Relaxed structures from a DFT study of O at the coincidence interface of Ir(111) with Si-terminated 3C-SiC(111)

They can include metastable forms and reference structures, such as a clean host or a free molecule. Learned potentials proposed many of the starting structures, and made any amorphous part.

A periodic cell (C36Ir72OSi36), relaxed in r2SCAN with the first 30 atoms held:
145
Lattice="8.1561 4.7089 0 -8.1561 4.7089 0 0 0 23.4848" pbc="T T T"
Si -2.705 1.571 20.454
Si -0.006 3.128 20.454
Si -2.704 4.687 20.454
Si 2.733 4.686 20.454
Si -5.423 6.28 20.454
Si 0.014 6.28 20.454
Si -2.725 7.837 20.454
Si 2.712 7.837 20.454
Si 0.015 9.395 20.454
C -1.805 3.129 20.968
C 3.632 3.129 20.968
C 0.914 7.838 20.968
C 0.914 1.559 21.086
C -4.524 4.698 21.055
C 0.914 4.698 21.055
C 6.351 4.698 21.055
C -1.805 6.268 21.086
C 3.632 6.268 21.086
Ir -0.452 0.756 23.014
Ir -4.537 3.143 23.014
Ir 0.901 3.143 23.014
Ir -5.864 5.487 23.014
Ir -3.17 5.465 23.014
Ir -0.427 5.487 23.014
Ir 2.267 5.465 23.014
Ir 5.011 5.487 23.014
Ir -1.818 7.852 23.014
Ir -1.805 3.129 23.057
Ir 3.632 3.129 23.057
Ir 0.914 7.838 23.057
Ir -3.159 2.322 1.731
Ir -0.421 2.329 1.734
Ir 2.279 2.323 1.734
Ir -7.234 4.7 1.733
Ir -4.512 4.686 1.672
Ir -1.8 4.699 1.733
Ir 0.923 4.687 1.67
Ir 3.639 4.695 1.735
Ir 6.361 4.686 1.671
Ir -3.14 7.038 1.734
Ir -0.44 7.03 1.731
Ir 2.297 7.037 1.732
Ir -1.781 1.533 3.918
Ir -5.858 3.893 3.917
Ir -3.146 3.889 3.917
Ir -0.419 3.894 3.916
Ir 2.293 3.889 3.923
Ir 5.018 3.893 3.922
Ir -4.498 6.241 3.919
Ir -1.778 6.244 3.948
Ir 0.939 6.238 3.916
Ir 3.655 6.237 3.94
Ir -0.421 8.6 3.911
Ir 0.935 1.535 3.952
Ir -0.421 0.748 6.132
Ir -4.476 3.089 6.125
Ir 0.954 3.1 6.136
Ir -5.849 5.437 6.131
Ir -0.409 5.439 6.141
Ir 5.023 5.442 6.142
Ir -3.132 5.456 6.126
Ir 2.302 5.454 6.137
Ir -1.755 7.804 6.132
Ir -1.777 3.097 6.157
Ir 3.673 3.101 6.16
Ir 0.944 7.797 6.153
Ir -3.118 2.3 8.35
Ir -0.405 2.297 8.338
Ir 2.309 2.308 8.331
Ir -7.199 4.643 8.329
Ir -4.469 4.633 8.311
Ir -3.095 7.013 8.317
Ir 2.317 7.003 8.343
Ir -1.74 4.654 8.353
Ir 0.967 4.659 8.356
Ir 3.681 4.671 8.355
Ir 6.396 4.656 8.352
Ir -0.394 7.012 8.354
Ir -4.358 6.156 10.398
Ir 0.875 1.44 10.462
Ir -1.733 6.244 10.532
Ir 3.717 6.234 10.527
Ir -1.802 1.539 10.6
Ir -5.805 3.825 10.562
Ir -0.348 3.8 10.609
Ir 5.062 3.813 10.598
Ir -3.088 3.898 10.605
Ir 0.899 6.223 10.604
Ir -0.374 8.6 10.602
Ir 2.356 4.013 10.666
O 2.398 2.093 11.645
Si -2.672 1.609 12.881
Si -0.086 3.236 12.945
Si 5.368 3.235 12.908
Si -5.517 3.254 12.874
Si -2.796 4.693 12.883
Si 2.651 4.729 12.947
Si 8.081 4.69 12.915
Si 0.046 6.314 12.883
Si 2.637 1.664 13.25
C -1.845 6.312 13.43
C 3.598 6.34 13.443
C 0.798 1.606 13.608
C -1.866 3.183 13.612
C 0.871 4.75 13.623
C 6.303 4.745 13.61
C -4.59 4.784 13.597
C 0.875 7.884 13.598
C 3.597 3.206 13.667
Si -1.834 6.302 15.402
Si 3.602 6.314 15.411
Si 0.833 1.595 15.494
Si -1.848 3.168 15.469
Si 3.61 3.19 15.513
Si -4.561 4.738 15.479
Si 0.879 4.737 15.479
Si 6.314 4.738 15.471
Si 0.881 7.873 15.458
C -0.956 1.599 16.103
C -3.657 3.164 16.064
C 1.784 3.16 16.091
C -6.379 4.735 16.081
C -0.938 4.737 16.064
C 4.505 4.755 16.082
C -3.638 6.308 16.067
C 1.799 6.307 16.062
C -0.932 7.864 16.056
Si -0.923 4.724 17.949
Si 1.807 6.292 17.949
Si -0.92 7.852 17.945
Si -0.928 1.583 17.971
Si -3.642 3.148 17.953
Si 1.798 3.149 17.965
Si -6.36 4.719 17.959
Si 4.516 4.731 17.961
Si -3.629 6.29 17.953
C -0.019 0.015 18.563
C 2.706 1.568 18.562
C -5.438 3.147 18.563
C -0.004 3.149 18.565
C 5.438 3.15 18.559
C -2.734 4.725 18.561
C 2.704 4.728 18.566
C -0.013 6.278 18.557
C 5.416 6.283 18.572

A periodic cell (C36Ir72OSi36), relaxed in r2SCAN with the first 30 atoms held:
145
Lattice="8.1561 4.7089 0 -8.1561 4.7089 0 0 0 23.4848" pbc="T T T"
Si -2.705 1.571 20.454
Si -0.006 3.128 20.454
Si -2.704 4.687 20.454
Si 2.733 4.686 20.454
Si -5.423 6.28 20.454
Si 0.014 6.28 20.454
Si -2.725 7.837 20.454
Si 2.712 7.837 20.454
Si 0.015 9.395 20.454
C -1.805 3.129 20.968
C 3.632 3.129 20.968
C 0.914 7.838 20.968
C 0.914 1.559 21.086
C -4.524 4.698 21.055
C 0.914 4.698 21.055
C 6.351 4.698 21.055
C -1.805 6.268 21.086
C 3.632 6.268 21.086
Ir -0.452 0.756 23.014
Ir -4.537 3.143 23.014
Ir 0.901 3.143 23.014
Ir -5.864 5.487 23.014
Ir -3.17 5.465 23.014
Ir -0.427 5.487 23.014
Ir 2.267 5.465 23.014
Ir 5.011 5.487 23.014
Ir -1.818 7.852 23.014
Ir -1.805 3.129 23.057
Ir 3.632 3.129 23.057
Ir 0.914 7.838 23.057
Ir -3.153 2.322 1.744
Ir -0.414 2.328 1.743
Ir 2.285 2.322 1.744
Ir -7.23 4.698 1.744
Ir -4.51 4.685 1.677
Ir -1.793 4.696 1.743
Ir 0.928 4.686 1.675
Ir 3.645 4.694 1.746
Ir 6.366 4.686 1.675
Ir -3.135 7.037 1.743
Ir -0.434 7.031 1.743
Ir 2.303 7.034 1.741
Ir -1.767 1.533 3.928
Ir -5.847 3.888 3.928
Ir -3.136 3.887 3.936
Ir -0.41 3.891 3.938
Ir 2.304 3.889 3.937
Ir 5.03 3.891 3.938
Ir -4.49 6.239 3.935
Ir 0.949 6.24 3.937
Ir -0.414 8.598 3.933
Ir 0.949 1.535 3.97
Ir -1.771 6.242 3.958
Ir 3.665 6.243 3.965
Ir -0.405 0.742 6.149
Ir -3.116 5.454 6.15
Ir -1.745 7.803 6.15
Ir -4.468 3.095 6.16
Ir -1.751 3.094 6.188
Ir 0.973 3.096 6.165
Ir 3.683 3.092 6.187
Ir -5.835 5.44 6.162
Ir -0.395 5.442 6.159
Ir 5.04 5.44 6.154
Ir 2.315 5.453 6.158
Ir 0.965 7.802 6.194
Ir -3.095 2.304 8.366
Ir -0.38 2.284 8.382
Ir 2.329 2.279 8.365
Ir -7.175 4.648 8.378
Ir -4.45 4.642 8.363
Ir 0.989 4.65 8.398
Ir 6.427 4.648 8.355
Ir -1.728 4.659 8.373
Ir 3.709 4.663 8.363
Ir -3.088 6.991 8.37
Ir -0.373 6.996 8.386
Ir 2.336 7 8.386
Ir 2.42 3.818 10.516
Ir -1.782 1.5 10.605
Ir 0.987 1.488 10.572
Ir -5.778 3.817 10.609
Ir -0.359 3.804 10.602
Ir 5.112 3.804 10.562
Ir -3.065 3.907 10.606
Ir -4.492 6.19 10.597
Ir -1.695 6.196 10.573
Ir 3.725 6.207 10.556
Ir -0.359 8.607 10.611
Ir 1.011 6.192 10.772
O 2.78 3.784 12.651
Si 2.225 5.326 12.732
Si 5.412 3.209 12.85
Si -2.714 1.605 12.861
Si -5.529 3.291 12.921
Si -0.075 3.266 12.914
Si -2.797 4.658 12.888
Si 8.056 4.713 12.881
Si -5.38 6.145 12.867
Si -0.09 6.394 12.925
C 0.886 1.613 13.419
C 3.646 2.985 13.507
C -1.907 6.319 13.452
C 3.544 6.407 13.48
C -1.855 3.156 13.598
C -4.548 4.692 13.638
C 6.278 4.746 13.587
C 0.834 7.927 13.616
C 0.694 4.861 13.668
Si 0.875 1.595 15.389
Si 3.565 3.174 15.412
Si 6.299 4.734 15.445
Si -1.862 6.304 15.412
Si 3.575 6.318 15.415
Si -1.852 3.159 15.458
Si -4.564 4.725 15.479
Si 0.836 4.765 15.484
Si 0.859 7.891 15.467
C -0.93 1.589 16.046
C 1.765 3.172 16.027
C 4.476 4.738 16.03
C -3.667 6.318 16.039
C -3.658 3.152 16.073
C -6.381 4.745 16.062
C -0.971 4.737 16.078
C 1.775 6.32 16.07
C -0.953 7.866 16.056
Si -0.918 1.579 17.937
Si 1.79 3.15 17.931
Si -6.367 4.727 17.947
Si 4.503 4.721 17.931
Si -3.645 6.3 17.938
Si -0.931 7.854 17.944
Si -3.644 3.144 17.952
Si -0.94 4.724 17.953
Si 1.795 6.297 17.951
C -0.022 0.015 18.556
C 2.696 1.576 18.552
C -0.007 3.148 18.551
C -5.444 3.151 18.56
C 5.427 3.151 18.552
C -2.749 4.73 18.56
C 2.695 4.727 18.552
C -0.024 6.279 18.558
C 5.418 6.274 18.551

A periodic cell (C36Ir71OSi36), relaxed in r2SCAN with the first 30 atoms held:
144
Lattice="8.1561 4.7089 0 -8.1561 4.7089 0 0 0 23.4848" pbc="T T T"
Si -2.705 1.571 20.454
Si -0.006 3.128 20.454
Si -2.704 4.687 20.454
Si 2.733 4.686 20.454
Si -5.423 6.28 20.454
Si 0.014 6.28 20.454
Si -2.725 7.837 20.454
Si 2.712 7.837 20.454
Si 0.015 9.395 20.454
C -1.805 3.129 20.968
C 3.632 3.129 20.968
C 0.914 7.838 20.968
C 0.914 1.559 21.086
C -4.524 4.698 21.055
C 0.914 4.698 21.055
C 6.351 4.698 21.055
C -1.805 6.268 21.086
C 3.632 6.268 21.086
Ir -0.452 0.756 23.014
Ir -4.537 3.143 23.014
Ir 0.901 3.143 23.014
Ir -5.864 5.487 23.014
Ir -3.17 5.465 23.014
Ir -0.427 5.487 23.014
Ir 2.267 5.465 23.014
Ir 5.011 5.487 23.014
Ir -1.818 7.852 23.014
Ir -1.805 3.129 23.057
Ir 3.632 3.129 23.057
Ir 0.914 7.838 23.057
Ir -3.174 2.338 1.742
Ir -0.437 2.343 1.743
Ir -7.25 4.711 1.744
Ir -4.527 4.698 1.675
Ir -1.814 4.712 1.748
Ir 0.909 4.698 1.675
Ir 3.622 4.712 1.744
Ir 6.347 4.705 1.688
Ir -0.455 7.044 1.742
Ir -3.156 7.051 1.743
Ir 2.27 2.335 1.753
Ir 2.275 7.05 1.756
Ir -1.808 1.561 3.941
Ir -5.883 3.926 3.937
Ir -3.17 3.92 3.938
Ir -0.45 3.923 3.934
Ir 2.263 3.922 3.937
Ir 4.987 3.917 3.936
Ir -4.526 6.269 3.942
Ir 0.909 6.268 3.94
Ir -0.452 8.622 3.937
Ir 0.905 1.564 3.968
Ir -1.812 6.268 3.968
Ir 3.633 6.274 3.967
Ir -0.463 0.783 6.158
Ir -4.497 3.148 6.164
Ir 3.625 3.132 6.197
Ir -1.807 3.155 6.215
Ir 0.899 3.15 6.161
Ir -5.89 5.484 6.157
Ir -3.151 5.483 6.192
Ir -0.474 5.468 6.182
Ir 2.261 5.5 6.156
Ir 4.989 5.478 6.16
Ir -1.798 7.821 6.161
Ir 0.913 7.842 6.194
Ir -4.527 4.718 8.348
Ir 0.917 4.72 8.345
Ir -3.169 2.349 8.357
Ir -0.45 2.333 8.358
Ir 2.249 2.352 8.372
Ir -7.24 4.706 8.392
Ir 3.627 4.714 8.396
Ir 6.344 4.701 8.356
Ir -3.167 7.047 8.357
Ir -0.457 7.053 8.351
Ir 2.277 7.056 8.375
O -1.763 4.721 9.563
Ir -1.864 1.554 10.567
Ir 0.902 1.561 10.579
Ir -0.356 3.828 10.595
Ir -5.865 3.881 10.607
Ir -3.225 3.933 10.613
Ir 4.996 3.898 10.6
Ir 2.286 3.971 10.603
Ir -4.594 6.286 10.573
Ir 0.849 6.281 10.573
Ir 3.626 6.292 10.591
Ir -1.832 6.404 10.593
Ir -0.437 8.674 10.608
Si -2.625 1.55 12.87
Si -5.453 3.192 12.886
Si 0.006 3.179 12.895
Si 5.425 3.183 12.884
Si -2.754 4.633 12.906
Si 2.698 4.63 12.884
Si -5.345 6.259 12.88
Si 0.089 6.259 12.883
Si -0.021 9.335 12.888
C 0.928 1.547 13.425
C -1.796 6.255 13.437
C 3.644 6.264 13.412
C -1.789 3.124 13.574
C 3.644 3.122 13.584
C -4.52 4.696 13.604
C 0.926 4.694 13.597
C 6.36 4.693 13.591
C 0.923 7.83 13.587
Si 0.922 1.552 15.397
Si -1.796 3.125 15.441
Si 3.64 3.123 15.444
Si 6.357 4.695 15.449
Si -1.798 6.262 15.4
Si 3.64 6.264 15.391
Si 0.92 7.832 15.447
Si -4.519 4.696 15.458
Si 0.921 4.696 15.454
C -0.884 1.558 16.045
C -3.611 3.116 16.044
C 1.825 3.116 16.047
C -0.898 4.698 16.05
C 4.538 4.7 16.046
C 1.836 6.267 16.048
C -0.895 7.826 16.049
C -6.337 4.698 16.052
C -3.604 6.267 16.052
Si -0.889 1.559 17.937
Si -3.614 3.12 17.937
Si 1.822 3.12 17.938
Si -6.338 4.7 17.94
Si -0.899 4.7 17.939
Si 4.538 4.7 17.937
Si -3.608 6.268 17.939
Si 1.83 6.267 17.938
Si -0.897 7.83 17.938
C -5.416 3.127 18.553
C 0.021 3.127 18.553
C -2.714 4.704 18.553
C 2.724 4.704 18.553
C -5.431 6.257 18.554
C 0.007 6.257 18.553
C 5.444 6.257 18.552
C -2.699 7.837 18.553
C 0.004 9.413 18.553

A slab (C36Ir72OSi36, net moment 4.7 μB), relaxed in r2SCAN with the first 30 atoms held:
145
Lattice="8.1561 4.7089 0 -8.1561 4.7089 0 0 0 34.1" pbc="T T F"
Si -2.704 1.57 14.015
Si -0.006 3.127 14.015
Si -2.704 4.686 14.015
Si 2.734 4.686 14.015
Si -5.423 6.279 14.015
Si 0.014 6.279 14.015
Si -2.725 7.836 14.015
Si 2.713 7.836 14.015
Si 0.015 9.395 14.015
C -1.805 3.128 14.529
C 3.633 3.128 14.529
C 0.914 7.837 14.529
C 0.914 1.558 14.646
C -4.523 4.697 14.616
C 0.914 4.697 14.616
C 6.351 4.697 14.616
C -1.805 6.267 14.646
C 3.633 6.267 14.646
Ir -0.451 0.755 16.574
Ir -4.536 3.142 16.574
Ir -1.805 3.128 16.617
Ir 0.901 3.142 16.574
Ir 3.633 3.128 16.617
Ir -5.864 5.487 16.574
Ir -3.17 5.464 16.574
Ir -0.426 5.486 16.574
Ir 2.267 5.464 16.574
Ir 5.011 5.486 16.574
Ir 0.914 7.837 16.617
Ir -1.818 7.851 16.574
O 1.508 2.59 5.312
Si -2.7 4.719 6.412
Si 2.498 1.73 6.497
Si 0.27 3.016 6.497
Si -5.448 3.145 6.462
Si 2.75 4.739 6.483
Si 0.005 6.243 6.504
Si 5.468 6.259 6.462
Si -2.73 7.824 6.504
Si -0.004 9.388 6.592
C -1.701 3.121 6.926
C -4.582 4.784 6.928
C 3.609 3.147 7.082
C 0.942 4.687 7.085
C 6.328 4.681 7.097
C -1.809 6.261 7.079
C 3.657 6.311 7.069
C 0.91 7.809 7.093
C 0.858 1.463 7.332
Si -1.768 3.129 8.918
Si -4.541 4.73 8.922
Si 3.624 3.135 8.991
Si 0.924 4.693 8.994
Si 6.339 4.695 9.006
Si -1.807 6.264 8.982
Si 3.64 6.281 8.97
Si 0.917 7.825 9.002
Si 0.893 1.523 9.133
C -3.599 3.156 9.523
C -0.931 1.56 9.634
C 1.821 3.125 9.629
C -6.323 4.668 9.634
C -0.893 4.693 9.58
C 4.527 4.702 9.596
C -3.624 6.274 9.579
C 1.83 6.264 9.596
C -0.898 7.833 9.599
Si -0.919 1.564 11.518
Si -3.608 3.141 11.467
Si 1.824 3.132 11.517
Si -6.324 4.681 11.518
Si -0.899 4.693 11.489
Si 4.533 4.699 11.499
Si -3.621 6.268 11.489
Si 1.824 6.266 11.499
Si -0.898 7.836 11.5
C 0.015 3.127 12.109
C -8.153 4.707 12.106
C -2.713 4.71 12.094
C 2.723 4.709 12.112
C -5.434 6.256 12.109
C 0.003 6.257 12.099
C 5.426 6.266 12.103
C -2.704 7.836 12.099
C 2.749 7.828 12.104
Ir -4.526 4.696 18.726
Ir 0.911 4.696 18.726
Ir 6.348 4.695 18.726
Ir -3.174 2.333 18.791
Ir -0.434 2.338 18.792
Ir 2.263 2.333 18.791
Ir -7.248 4.71 18.791
Ir -1.811 4.71 18.792
Ir 3.626 4.71 18.791
Ir -3.153 7.047 18.792
Ir -0.455 7.042 18.791
Ir 2.284 7.047 18.792
Ir -1.805 1.557 20.984
Ir 0.914 1.557 21.019
Ir -5.88 3.913 20.983
Ir -3.165 3.913 20.985
Ir -0.443 3.913 20.984
Ir 2.273 3.913 20.985
Ir 4.994 3.913 20.983
Ir -4.523 6.266 20.984
Ir -1.805 6.266 21.019
Ir 0.914 6.266 20.984
Ir 3.633 6.266 21.019
Ir -0.446 8.622 20.985
Ir -0.447 0.774 23.223
Ir -4.521 3.127 23.223
Ir -1.804 3.127 23.226
Ir 0.916 3.127 23.223
Ir 3.633 3.127 23.226
Ir -5.883 5.48 23.223
Ir -3.166 5.483 23.223
Ir -0.445 5.48 23.223
Ir 2.272 5.483 23.223
Ir 4.992 5.48 23.223
Ir -1.802 7.836 23.223
Ir 0.914 7.836 23.226
Ir -3.163 2.342 25.433
Ir -0.445 2.343 25.433
Ir 2.275 2.342 25.433
Ir -7.242 4.697 25.433
Ir -4.523 4.697 25.427
Ir -1.804 4.697 25.433
Ir 0.915 4.697 25.427
Ir 3.633 4.697 25.433
Ir 6.352 4.697 25.428
Ir -3.163 7.051 25.433
Ir -0.444 7.051 25.433
Ir 2.274 7.052 25.433
Ir -1.805 1.557 27.602
Ir 0.915 1.558 27.603
Ir -5.88 3.912 27.602
Ir -3.163 3.913 27.602
Ir -0.443 3.912 27.602
Ir 2.274 3.913 27.602
Ir 4.994 3.912 27.602
Ir -4.523 6.266 27.602
Ir -1.803 6.267 27.603
Ir 0.914 6.266 27.602
Ir 3.634 6.267 27.603
Ir -0.445 8.622 27.602

A slab (C36Ir72OSi36, net moment 6.6 μB), relaxed in r2SCAN with the first 30 atoms held:
145
Lattice="8.1561 4.7089 0 -8.1561 4.7089 0 0 0 34.1" pbc="T T F"
Si -2.704 1.57 14.015
Si -0.006 3.127 14.015
Si -2.704 4.686 14.015
Si 2.734 4.686 14.015
Si -5.423 6.279 14.015
Si 0.014 6.279 14.015
Si -2.725 7.836 14.015
Si 2.713 7.836 14.015
Si 0.015 9.395 14.015
C -1.805 3.128 14.529
C 3.633 3.128 14.529
C 0.914 7.837 14.529
C 0.914 1.558 14.646
C -4.523 4.697 14.616
C 0.914 4.697 14.616
C 6.351 4.697 14.616
C -1.805 6.267 14.646
C 3.633 6.267 14.646
Ir -0.451 0.755 16.574
Ir -4.536 3.142 16.574
Ir -1.805 3.128 16.617
Ir 0.901 3.142 16.574
Ir 3.633 3.128 16.617
Ir -5.864 5.487 16.574
Ir -3.17 5.464 16.574
Ir -0.426 5.486 16.574
Ir 2.267 5.464 16.574
Ir 5.011 5.486 16.574
Ir 0.914 7.837 16.617
Ir -1.818 7.851 16.574
O -2.717 4.709 4.794
Si -2.711 4.699 6.342
Si -2.699 1.579 6.532
Si -5.415 3.149 6.545
Si -0.018 3.129 6.541
Si 2.727 4.699 6.488
Si -5.416 6.245 6.55
Si -0.019 6.266 6.544
Si -2.697 7.815 6.537
Si 0.006 9.407 6.489
C 0.915 1.561 7.071
C -1.813 3.14 7.096
C 3.635 3.124 7.061
C -4.51 4.697 7.101
C 0.91 4.697 7.065
C 6.349 4.698 7.074
C -1.812 6.256 7.102
C 3.635 6.27 7.067
C 0.915 7.834 7.066
Si 0.913 1.557 8.995
Si -1.806 3.13 8.987
Si 3.635 3.124 8.989
Si -4.522 4.697 8.994
Si 0.909 4.698 8.992
Si 6.353 4.698 8.994
Si -1.806 6.266 8.993
Si 3.635 6.271 8.993
Si 0.913 7.838 8.991
C -0.9 1.56 9.597
C -3.615 3.127 9.6
C 1.823 3.129 9.588
C -6.338 4.695 9.597
C -0.899 4.695 9.6
C 4.538 4.695 9.588
C -3.62 6.271 9.6
C 1.819 6.269 9.588
C -0.895 7.838 9.598
Si -0.899 1.559 11.5
Si -3.616 3.128 11.501
Si 1.822 3.128 11.499
Si -6.339 4.696 11.501
Si -0.899 4.696 11.5
Si 4.538 4.696 11.499
Si -3.619 6.269 11.501
Si 1.819 6.269 11.499
Si -0.896 7.839 11.501
C 0.018 3.126 12.101
C -8.153 4.707 12.105
C -2.715 4.707 12.102
C 2.722 4.707 12.099
C -5.437 6.259 12.101
C 0.002 6.26 12.101
C 5.439 6.258 12.101
C -2.701 7.836 12.101
C 2.736 7.835 12.101
Ir -4.527 4.697 18.726
Ir 0.91 4.697 18.726
Ir 6.347 4.697 18.726
Ir -3.175 2.334 18.791
Ir -0.435 2.339 18.792
Ir 2.263 2.334 18.791
Ir -7.249 4.711 18.791
Ir -1.812 4.711 18.791
Ir 3.625 4.711 18.791
Ir -3.154 7.048 18.792
Ir -0.456 7.043 18.791
Ir 2.284 7.048 18.792
Ir -1.807 1.56 20.984
Ir 0.912 1.56 21.019
Ir -5.882 3.916 20.983
Ir -3.167 3.916 20.984
Ir -0.445 3.916 20.983
Ir 2.271 3.916 20.984
Ir 4.993 3.916 20.983
Ir -4.525 6.269 20.984
Ir -1.807 6.269 21.019
Ir 0.912 6.269 20.984
Ir 3.631 6.269 21.019
Ir -0.448 8.625 20.984
Ir -0.45 0.778 23.223
Ir -4.524 3.132 23.223
Ir -1.807 3.131 23.226
Ir 0.914 3.131 23.223
Ir 3.63 3.131 23.226
Ir -5.885 5.484 23.223
Ir -3.168 5.487 23.223
Ir -0.448 5.484 23.223
Ir 2.269 5.487 23.223
Ir 4.989 5.484 23.223
Ir -1.805 7.841 23.223
Ir 0.912 7.84 23.226
Ir -3.166 2.347 25.433
Ir -0.448 2.348 25.433
Ir 2.271 2.347 25.433
Ir -7.245 4.702 25.433
Ir -4.526 4.702 25.427
Ir -1.808 4.702 25.433
Ir 0.911 4.702 25.427
Ir 3.63 4.702 25.433
Ir 6.349 4.702 25.428
Ir -3.167 7.057 25.433
Ir -0.447 7.056 25.433
Ir 2.271 7.056 25.433
Ir -1.808 1.562 27.603
Ir 0.912 1.563 27.603
Ir -5.884 3.917 27.602
Ir -3.167 3.918 27.602
Ir -0.446 3.917 27.602
Ir 2.271 3.918 27.602
Ir 4.991 3.917 27.602
Ir -4.527 6.271 27.602
Ir -1.807 6.272 27.603
Ir 0.911 6.271 27.603
Ir 3.63 6.272 27.603
Ir -0.448 8.627 27.602

A slab (C36Ir72OSi36, net moment 8.7 μB), relaxed in r2SCAN with the first 30 atoms held:
145
Lattice="8.1561 4.7089 0 -8.1561 4.7089 0 0 0 34.1" pbc="T T F"
Si -2.704 1.57 14.015
Si -0.006 3.127 14.015
Si -2.704 4.686 14.015
Si 2.734 4.686 14.015
Si -5.423 6.279 14.015
Si 0.014 6.279 14.015
Si -2.725 7.836 14.015
Si 2.713 7.836 14.015
Si 0.015 9.395 14.015
C -1.805 3.128 14.529
C 3.633 3.128 14.529
C 0.914 7.837 14.529
C 0.914 1.558 14.646
C -4.523 4.697 14.616
C 0.914 4.697 14.616
C 6.351 4.697 14.616
C -1.805 6.267 14.646
C 3.633 6.267 14.646
Ir -0.451 0.755 16.574
Ir -4.536 3.142 16.574
Ir -1.805 3.128 16.617
Ir 0.901 3.142 16.574
Ir 3.633 3.128 16.617
Ir -5.864 5.487 16.574
Ir -3.17 5.464 16.574
Ir -0.426 5.486 16.574
Ir 2.267 5.464 16.574
Ir 5.011 5.486 16.574
Ir 0.914 7.837 16.617
Ir -1.818 7.851 16.574
Si 0.008 3.128 6.496
Si -2.711 4.698 6.496
Si 2.726 4.698 6.496
Si -5.43 6.267 6.496
Si 0.007 6.267 6.496
Si 5.445 6.266 6.496
Si -2.71 7.837 6.496
Si 2.727 7.837 6.496
Si 0.007 9.407 6.496
C 0.914 1.558 7.087
C -1.805 3.128 7.083
C 3.633 3.128 7.083
C -4.523 4.697 7.086
C 0.914 4.698 7.086
C 6.351 4.697 7.086
C -1.805 6.267 7.087
C 3.633 6.267 7.087
C 0.914 7.837 7.083
Si 0.914 1.558 8.994
Si -1.805 3.128 8.989
Si 3.633 3.128 8.989
Si -4.523 4.697 8.993
Si 0.914 4.697 8.994
Si 6.351 4.697 8.993
Si -1.805 6.267 8.994
Si 3.633 6.267 8.994
Si 0.914 7.837 8.99
C -0.9 1.56 9.598
C -3.614 3.128 9.598
C 1.823 3.128 9.598
C -6.337 4.695 9.598
C -0.9 4.695 9.598
C 4.538 4.695 9.598
C -3.619 6.269 9.598
C 1.819 6.269 9.598
C -0.896 7.837 9.598
Si -0.9 1.56 11.499
Si -3.615 3.128 11.5
Si 1.822 3.128 11.5
Si -6.337 4.696 11.5
Si -0.899 4.696 11.5
Si 4.538 4.696 11.5
Si -3.618 6.269 11.499
Si 1.819 6.269 11.5
Si -0.897 7.837 11.5
C 0.018 3.126 12.104
C -8.153 4.707 12.104
C -2.715 4.707 12.104
C 2.722 4.707 12.104
C -5.436 6.259 12.104
C 0.001 6.259 12.104
C 5.439 6.259 12.104
C -2.701 7.835 12.104
C 2.737 7.835 12.104
Ir -4.526 4.696 18.725
Ir 0.911 4.698 18.729
Ir 6.348 4.696 18.725
Ir -3.174 2.333 18.79
Ir -0.437 2.337 18.795
Ir 2.265 2.332 18.794
Ir -7.249 4.71 18.791
Ir -1.811 4.71 18.791
Ir 3.627 4.711 18.791
Ir -3.153 7.047 18.791
Ir -0.456 7.043 18.79
Ir 2.284 7.048 18.791
Ir -1.805 1.559 20.985
Ir 0.913 1.559 21.02
Ir -5.881 3.917 20.983
Ir -3.163 3.912 20.984
Ir -0.443 3.914 20.984
Ir 2.272 3.914 20.984
Ir 4.991 3.912 20.983
Ir -4.525 6.267 20.985
Ir -1.802 6.267 21.018
Ir 0.913 6.265 20.985
Ir 3.628 6.267 21.018
Ir -0.447 8.626 20.984
Ir -0.445 0.772 23.231
Ir -4.521 3.129 23.222
Ir -1.806 3.132 23.235
Ir 0.916 3.131 23.221
Ir 3.633 3.132 23.234
Ir -5.887 5.479 23.232
Ir -3.175 5.489 23.206
Ir -0.45 5.479 23.231
Ir 2.274 5.483 23.23
Ir 5.001 5.487 23.206
Ir -1.802 7.838 23.221
Ir 0.914 7.828 23.208
Ir -3.165 2.342 25.425
Ir -0.444 2.346 25.424
Ir 2.272 2.346 25.424
Ir -7.242 4.713 25.448
Ir -4.521 4.701 25.42
Ir -1.793 4.691 25.45
Ir 0.914 4.697 25.42
Ir 3.62 4.691 25.448
Ir 6.349 4.7 25.42
Ir -3.164 7.051 25.426
Ir -0.443 7.055 25.425
Ir 2.271 7.055 25.427
Ir -1.852 1.532 27.598
Ir -5.875 3.924 27.598
Ir -3.159 3.902 27.599
Ir 4.988 3.903 27.598
Ir -4.48 6.242 27.598
Ir -1.794 6.271 27.599
Ir 0.913 6.319 27.597
Ir 3.621 6.271 27.6
Ir -0.454 8.635 27.599
Ir 0.915 1.521 27.674
Ir -0.477 3.934 27.671
Ir 2.303 3.933 27.669
O 0.911 3.13 28.927
